Relaxed structures: I4/mcm Zr2Si(001) on Fm-3m TaN(100)

1 cell of Zr2Si(001) on 5 of TaN(100), with [010] along [01-3]; the film is strained by +4.8% and +4.8% in the plane and −2.6% along its normal. The learned potential PET-MAD placed the film on the substrate, for up to three pairs of terminations. DFT then relaxed up to 6 Å on each side of the interface, with the rest of the substrate held and the rest of the film rigid, and the same atoms of each slab alone.

The interface (30 N, 10 Si, 30 Ta and 20 Zr atoms), relaxed in r2SCAN+rVV10:
90
Lattice="3.1032 6.2063 0 -6.2063 3.1032 0 0 0 38.4" pbc="T T F"
N -3.381 3.003 6.667
N -0.277 3.003 6.667
N -3.381 6.106 6.667
N -0.277 6.106 6.667
N 2.826 6.106 6.667
Ta -1.831 1.448 7.028
Ta -4.934 4.551 7.028
Ta -1.831 4.551 7.028
Ta 1.272 4.551 7.028
Ta -1.831 7.654 7.028
Ta -3.341 3.025 8.953
Ta -0.238 3.025 8.953
Ta -3.341 6.128 8.953
Ta -0.238 6.128 8.953
Ta 2.865 6.128 8.953
N -1.789 1.476 9.204
N -4.892 4.58 9.204
N -1.789 4.58 9.204
N 1.314 4.58 9.204
N -1.789 7.683 9.204
N -3.404 3.011 11.208
N -0.301 3.011 11.208
N -3.404 6.114 11.208
N -0.301 6.114 11.208
N 2.802 6.114 11.208
Ta -1.844 1.462 11.419
Ta -4.947 4.565 11.419
Ta -1.844 4.565 11.419
Ta 1.259 4.565 11.419
Ta -1.844 7.668 11.419
Ta -3.164 3.018 13.416
Ta -0.404 3.036 13.412
Ta 2.885 5.97 13.419
Ta -0.199 6.128 13.448
Ta -3.304 6.307 13.409
N -4.884 4.586 13.453
N -1.721 1.333 13.706
N 1.189 4.506 13.691
N -1.825 4.729 13.693
N -1.622 7.722 13.704
Ta -4.919 4.546 15.507
N -3.418 3.01 15.66
N -0.16 3.042 15.671
N -3.336 6.047 15.666
N -0.227 6.129 15.72
N 2.831 6.199 15.671
Ta -1.805 1.563 15.884
Ta -1.79 4.508 15.876
Ta 1.396 4.587 15.878
Ta -1.863 7.675 15.879
N -4.88 4.583 17.596
Ta -3.196 2.979 17.931
Ta -0.36 3.086 17.936
Ta 2.834 5.994 17.938
Ta -3.263 6.26 17.93
N -1.797 1.321 18.058
N 1.177 4.604 18.05
N -1.74 4.737 18.055
N -1.613 7.655 18.062
Ta -0.217 6.132 18.659
Si -4.876 4.582 19.425
Zr -1.272 1.531 20.349
Zr 1.388 4.079 20.348
Zr -2.274 4.52 20.351
Zr -1.829 8.184 20.352
Si -0.22 6.13 21.393
Si -4.874 4.581 21.816
Zr -3.225 2.516 22.979
Zr -0.319 3.542 22.978
Zr 2.37 6.033 22.979
Zr -2.81 6.23 22.979
Si -4.875 4.581 24.271
Si -0.22 6.132 24.294
Zr -1.28 1.565 25.522
Zr 1.419 4.09 25.523
Zr -2.263 4.492 25.522
Zr -1.859 8.175 25.522
Si -4.876 4.58 26.777
Si -0.222 6.131 26.85
Zr -3.236 2.53 28.122
Zr -0.306 3.526 28.121
Zr 2.383 6.046 28.124
Zr -2.827 6.219 28.122
Si -4.875 4.58 29.308
Si -0.22 6.13 29.473
Zr -1.185 1.544 30.575
Zr 1.396 3.988 30.576
Zr -2.357 4.514 30.573
Zr -1.834 8.267 30.575
Si -4.872 4.575 31.737

The strained slab of I4/mcm Zr2Si(001) alone (10 Si and 20 Zr atoms), relaxed in r2SCAN+rVV10:
30
Lattice="3.1032 6.2063 0 -6.2063 3.1032 0 0 0 25.6" pbc="T T F"
Si -4.867 4.603 6.588
Zr -1.199 1.568 7.742
Zr 1.41 4.038 7.744
Zr -2.33 4.534 7.743
Zr -1.835 8.27 7.744
Si -0.213 6.154 8.808
Si -4.868 4.603 8.983
Zr -3.233 2.56 10.192
Zr -0.295 3.542 10.191
Zr 2.4 6.072 10.193
Zr -2.825 6.237 10.193
Si -4.868 4.603 11.535
Si -0.213 6.155 11.511
Zr -1.273 1.587 12.801
Zr 1.426 4.112 12.801
Zr -2.256 4.514 12.8
Zr -1.852 8.198 12.801
Si -4.869 4.603 14.056
Si -0.215 6.154 14.128
Zr -3.229 2.553 15.4
Zr -0.299 3.549 15.399
Zr 2.39 6.069 15.402
Zr -2.82 6.241 15.4
Si -4.868 4.603 16.586
Si -0.213 6.153 16.751
Zr -1.178 1.567 17.853
Zr 1.403 4.011 17.854
Zr -2.35 4.537 17.851
Zr -1.827 8.29 17.853
Si -4.865 4.598 19.015

The interface (30 N, 10 Si, 30 Ta and 20 Zr atoms), relaxed in r2SCAN+rVV10:
90
Lattice="3.1032 6.2063 0 -6.2063 3.1032 0 0 0 38.4" pbc="T T F"
N -3.381 3.003 6.723
N -0.277 3.003 6.723
N -3.381 6.106 6.723
N -0.277 6.106 6.723
N 2.826 6.106 6.723
Ta -1.831 1.448 7.084
Ta -4.934 4.551 7.084
Ta -1.831 4.551 7.084
Ta 1.272 4.551 7.084
Ta -1.831 7.654 7.084
Ta -3.341 3.025 9.009
Ta -0.238 3.025 9.009
Ta -3.341 6.128 9.009
Ta -0.238 6.128 9.009
Ta 2.865 6.128 9.009
N -1.789 1.476 9.261
N -4.892 4.58 9.261
N -1.789 4.58 9.261
N 1.314 4.58 9.261
N -1.789 7.683 9.261
N -3.404 3.011 11.264
N -0.301 3.011 11.264
N -3.404 6.114 11.264
N -0.301 6.114 11.264
N 2.802 6.114 11.264
Ta -1.844 1.462 11.475
Ta -4.947 4.565 11.475
Ta -1.844 4.565 11.475
Ta 1.259 4.565 11.475
Ta -1.844 7.668 11.475
Ta -3.07 6.292 13.446
Ta -6.163 3.174 13.489
Ta -3.066 3.161 13.45
Ta 0.051 3.167 13.457
Ta 0.038 6.282 13.451
N -1.53 4.718 13.694
N -1.543 1.605 13.825
N -4.628 4.727 13.82
N 1.573 4.719 13.81
N -1.533 7.817 13.826
N -0.091 3.145 15.727
N -3.141 3.181 15.742
N -3.089 6.23 15.746
N -0.024 0.042 15.765
N -0.044 6.19 15.751
Ta -1.611 4.673 15.92
Ta -1.635 1.566 16.019
Ta 1.521 4.627 16.007
Ta -4.732 4.726 16.012
Ta -1.547 7.806 16.026
N -1.564 4.693 17.897
Ta -3.193 2.989 18.016
Ta 0.134 3.074 18.009
Ta -3.256 6.331 18.014
Ta 0.066 6.385 18.014
N -1.418 1.634 18.23
N -4.618 4.56 18.224
N 1.513 4.843 18.226
N -1.701 7.755 18.241
Ta 0 0.05 18.672
Zr -1.629 2.124 20.437
Zr 1.021 4.614 20.442
Zr -4.131 4.779 20.434
Zr -1.48 7.273 20.445
Si -0.002 0.044 21.382
Si -1.554 4.696 21.719
Zr 0.096 2.641 23.016
Zr -3.611 3.046 23.016
Zr 0.502 6.35 23.014
Zr -3.207 6.752 23.016
Si -0.003 0.042 24.328
Si -1.554 4.697 24.262
Zr -1.64 2.079 25.559
Zr 1.064 4.612 25.559
Zr -4.171 4.783 25.56
Zr -1.469 7.315 25.559
Si -0.002 0.042 26.847
Si -1.554 4.696 26.843
Zr 0.09 2.657 28.154
Zr -3.593 3.054 28.154
Zr 0.484 6.34 28.153
Zr -3.198 6.734 28.154
Si -0.004 0.041 29.38
Si -1.556 4.697 29.379
Zr -1.541 2.114 30.71
Zr -4.135 4.679 30.714
Zr 1.023 4.716 30.713
Zr -1.567 7.276 30.71
Si -0.004 0.041 31.774
Si -1.554 4.695 31.774

The strained slab of I4/mcm Zr2Si(001) alone (10 Si and 20 Zr atoms), relaxed in r2SCAN+rVV10:
30
Lattice="3.1032 6.2063 0 -6.2063 3.1032 0 0 0 25.6" pbc="T T F"
Zr -1.878 1.982 7.209
Zr 0.856 4.495 7.209
Zr -4.389 4.715 7.209
Zr -1.656 7.228 7.209
Si -1.767 4.605 8.224
Si 2.888 6.157 8.225
Zr -0.149 2.558 9.571
Zr -3.813 2.987 9.57
Zr 0.28 6.223 9.57
Zr -3.385 6.651 9.571
Si -1.767 4.605 10.918
Si 2.888 6.156 10.916
Zr -1.853 1.986 12.191
Zr 0.851 4.52 12.191
Zr -4.384 4.69 12.192
Zr -1.681 7.223 12.191
Si -1.767 4.604 13.475
Si 2.888 6.156 13.479
Zr -0.123 2.565 14.786
Zr -3.806 2.962 14.786
Zr 0.271 6.248 14.785
Zr -3.411 6.642 14.786
Si -1.769 4.604 16.011
Si 2.886 6.155 16.012
Zr -1.754 2.021 17.342
Zr -4.348 4.587 17.346
Zr 0.81 4.624 17.345
Zr -1.78 7.184 17.342
Si -1.766 4.603 18.406
Si 2.887 6.156 18.407

The interface (30 N, 10 Si, 30 Ta and 20 Zr atoms), relaxed in r2SCAN+rVV10:
90
Lattice="3.1032 6.2063 0 -6.2063 3.1032 0 0 0 38.4" pbc="T T F"
N -3.381 3.003 6.936
N -0.277 3.003 6.936
N -3.381 6.106 6.936
N -0.277 6.106 6.936
N 2.826 6.106 6.936
Ta -1.831 1.448 7.297
Ta -4.934 4.551 7.297
Ta -1.831 4.551 7.297
Ta 1.272 4.551 7.297
Ta -1.831 7.654 7.297
Ta -3.341 3.025 9.223
Ta -0.238 3.025 9.223
Ta -3.341 6.128 9.223
Ta -0.238 6.128 9.223
Ta 2.865 6.128 9.223
N -1.789 1.476 9.474
N -4.892 4.58 9.474
N -1.789 4.58 9.474
N 1.314 4.58 9.474
N -1.789 7.683 9.474
N -3.404 3.011 11.477
N -0.301 3.011 11.477
N -3.404 6.114 11.477
N -0.301 6.114 11.477
N 2.802 6.114 11.477
Ta -1.844 1.462 11.689
Ta -4.947 4.565 11.689
Ta -1.844 4.565 11.689
Ta 1.259 4.565 11.689
Ta -1.844 7.668 11.689
Ta -3.065 3.058 13.688
Ta 0.079 3.092 13.679
Ta -3.039 6.21 13.677
Ta 0.065 6.191 13.663
Ta -3.044 9.272 13.67
N -1.524 4.609 13.934
N -1.497 1.538 13.993
N -4.611 4.633 13.956
N 1.581 4.642 14.068
N -1.519 7.722 14.071
N -3.164 6.142 15.925
N -0.064 6.168 15.921
N 3.055 6.162 15.942
N -3.123 3.066 15.98
N -0.002 3.056 15.987
Ta -4.743 4.553 16.134
Ta -1.56 4.668 16.114
Ta -1.644 1.442 16.178
Ta 1.522 4.619 16.264
Ta -1.61 7.731 16.284
N -1.49 4.518 18.143
N -1.556 1.729 18.236
N -4.647 4.677 18.17
Ta 0.098 6.147 18.22
Ta -3.053 6.312 18.224
Ta -3.048 9.227 18.339
N 1.493 4.529 18.566
N -1.367 7.814 18.564
Ta -0.058 3.112 18.913
Ta -3.09 3.255 18.971
Si -1.569 1.216 20.181
Si -3.048 5.417 20.511
Zr -1.167 7.377 20.941
Zr 1.57 4.635 20.992
Zr -5.276 4.169 21.38
Zr -1.422 3.591 21.509
Si -1.642 1.019 22.667
Si -3.155 5.755 22.765
Zr -3.071 8.343 23.902
Zr 0.441 2.722 23.958
Zr -3.258 3.095 23.954
Zr -0.513 5.652 23.957
Si -1.602 1.074 25.22
Si -3.154 5.728 25.216
Zr -1.516 3.692 26.505
Zr -5.19 4.091 26.505
Zr 1.415 4.661 26.504
Zr -1.116 7.365 26.505
Si -1.601 1.071 27.818
Si -3.152 5.727 27.819
Zr 0.448 2.685 29.119
Zr -3.212 3.121 29.122
Zr -0.548 5.67 29.119
Zr -3.093 8.332 29.12
Si -1.602 1.072 30.396
Si -3.152 5.726 30.398
Zr -1.502 3.689 31.499
Zr -5.193 4.084 31.496
Zr 1.4 4.66 31.497
Zr -1.115 7.376 31.499

The strained slab of I4/mcm Zr2Si(001) alone (10 Si and 20 Zr atoms), relaxed in r2SCAN+rVV10:
30
Lattice="3.1032 6.2063 0 -6.2063 3.1032 0 0 0 25.6" pbc="T T F"
Si -2.019 1.056 7.191
Si -3.571 5.711 7.19
Zr -2.031 3.638 8.258
Zr -5.643 4.17 8.259
Zr 1.097 4.681 8.258
Zr -1.498 7.251 8.258
Si -2.019 1.056 9.573
Si -3.57 5.711 9.572
Zr 0.017 2.705 10.815
Zr -3.668 3.092 10.815
Zr -0.952 5.613 10.815
Zr -3.472 8.329 10.815
Si -2.018 1.056 12.124
Si -3.57 5.71 12.12
Zr -1.933 3.674 13.409
Zr -5.607 4.074 13.409
Zr 0.998 4.644 13.408
Zr -1.532 7.348 13.409
Si -2.017 1.054 14.722
Si -3.569 5.709 14.723
Zr 0.031 2.668 16.023
Zr -3.629 3.104 16.026
Zr -0.964 5.652 16.023
Zr -3.509 8.315 16.024
Si -2.018 1.054 17.3
Si -3.569 5.709 17.302
Zr -1.919 3.672 18.403
Zr -5.61 4.067 18.4
Zr 0.983 4.642 18.401
Zr -1.532 7.358 18.403
